Relaxed crystal structures

Cu3ScTi3O9 (P3), relaxed in r2SCAN:
{"group": "P3", "cell": {"a": 5.197, "c": 7.994}, "sites": [["Sc", "1a", 0, 0, 0.178], ["Ti", "1a", 0, 0, 0.8148], ["Ti", "1b", "1/3", "2/3", 0.1436], ["Ti", "1c", "2/3", "1/3", 0.8836], ["O", "3d", 0.3171, 0.0077, 0.9938], ["O", "3d", 0.0388, 0.6675, 0.2742], ["O", "3d", 0.9413, 0.6486, 0.7243], ["Cu", "3d", -0.0159, 0.6429, 0.4991]]}

Cu2CrVO4 (P2/m), relaxed in r2SCAN:
{"group": "P2/m", "cell": {"a": 5.165, "b": 2.976, "c": 5.943, "beta": 105.82}, "sites": [["Cu", "1a", 0, 0, 0], ["Cu", "1e", 0.5, 0.5, 0], ["V", "1f", 0, 0.5, 0.5], ["Cr", "1g", 0.5, 0, 0.5], ["O", "2m", 0.1123, 0, 0.3218], ["O", "2n", 0.6012, 0.5, 0.3201]]}

Cu3Ti2TaO8 (C2), relaxed in r2SCAN:
{"group": "C2", "cell": {"a": 10.497, "b": 5.927, "c": 6.653, "beta": 120.88}, "sites": [["Cu", "2a", 0, 0.5, 0], ["Cu", "4c", 0.257, 0.2696, 0.0022], ["Ta", "2b", 0, 0.0463, 0.5], ["Ti", "4c", 0.2682, 0.2389, 0.4992], ["O", "4c", 0.1083, 0.0108, 0.3255], ["O", "4c", 0.1216, 0.5029, 0.3152], ["O", "4c", 0.8443, 0.2545, 0.3147], ["O", "4c", 0.8572, 0.7822, 0.3187]]}

Cu4Ti3O8 (P2/m), relaxed in r2SCAN:
{"group": "P2/m", "cell": {"a": 5.103, "b": 6.098, "c": 5.985, "beta": 107.19}, "sites": [["Cu", "1a", 0, 0, 0], ["Cu", "1b", 0, 0.5, 0], ["Cu", "2j", 0.5, 0.2328, 0], ["Ti", "1g", 0.5, 0, 0.5], ["Ti", "2k", 0, 0.2656, 0.5], ["O", "2m", 0.1086, 0, 0.3201], ["O", "2n", 0.0613, 0.5, 0.3121], ["O", "4o", 0.3771, 0.2231, 0.6811]]}

Cu4ZrTi2O8 (P2/m), relaxed in r2SCAN:
{"group": "P2/m", "cell": {"a": 5.421, "b": 6.115, "c": 6.011, "beta": 108.17}, "sites": [["Cu", "1a", 0, 0, 0], ["Cu", "1b", 0, 0.5, 0], ["Cu", "2j", 0.5, 0.2477, 0], ["Zr", "1g", 0.5, 0, 0.5], ["Ti", "2k", 0, 0.2669, 0.5], ["O", "2m", 0.097, 0, 0.3191], ["O", "2n", 0.0589, 0.5, 0.3125], ["O", "4o", 0.3596, 0.2339, 0.6833]]}

Cu3Ti2TaO8 (P2/m), relaxed in r2SCAN:
{"group": "P2/m", "cell": {"a": 5.221, "b": 5.994, "c": 5.999, "beta": 107.38}, "sites": [["Cu", "1b", 0, 0.5, 0], ["Cu", "2j", 0.5, 0.2755, 0], ["Ta", "1g", 0.5, 0, 0.5], ["Ti", "2k", 0, 0.2604, 0.5], ["O", "2m", 0.112, 0, 0.3277], ["O", "2n", 0.0543, 0.5, 0.3101], ["O", "4o", 0.3804, 0.2322, 0.6841]]}

Cu4Ti3O8 (P2/c), relaxed in r2SCAN:
{"group": "P2/c", "cell": {"a": 6.042, "b": 12.026, "c": 5.189, "beta": 107.43}, "sites": [["Cu", "2e", 0, 0.0514, 0.25], ["Cu", "2e", 0, 0.3231, 0.25], ["Cu", "2e", 0, 0.5609, 0.25], ["Cu", "2e", 0, 0.813, 0.25], ["Ti", "2f", 0.5, 0.4273, 0.25], ["Ti", "2f", 0.5, 0.7004, 0.25], ["Ti", "2f", 0.5, 0.9439, 0.25], ["O", "4g", 0.3127, 0.0442, 0.3757], ["O", "4g", 0.3152, 0.3287, 0.368], ["O", "4g", 0.3231, 0.563, 0.3625], ["O", "4g", 0.3083, 0.8093, 0.3012]]}

Cu4Ti3O8 (P2/m), relaxed in r2SCAN:
{"group": "P2/m", "cell": {"a": 5.229, "b": 5.982, "c": 6.006, "beta": 106.61}, "sites": [["Cu", "1h", 0.5, 0.5, 0.5], ["Cu", "1b", 0, 0.5, 0], ["Cu", "2j", 0.5, 0.2616, 0], ["Ti", "1g", 0.5, 0, 0.5], ["Ti", "2k", 0, 0.2494, 0.5], ["O", "2m", 0.1184, 0, 0.3345], ["O", "2n", 0.0552, 0.5, 0.3094], ["O", "4o", 0.3828, 0.2335, 0.6831]]}
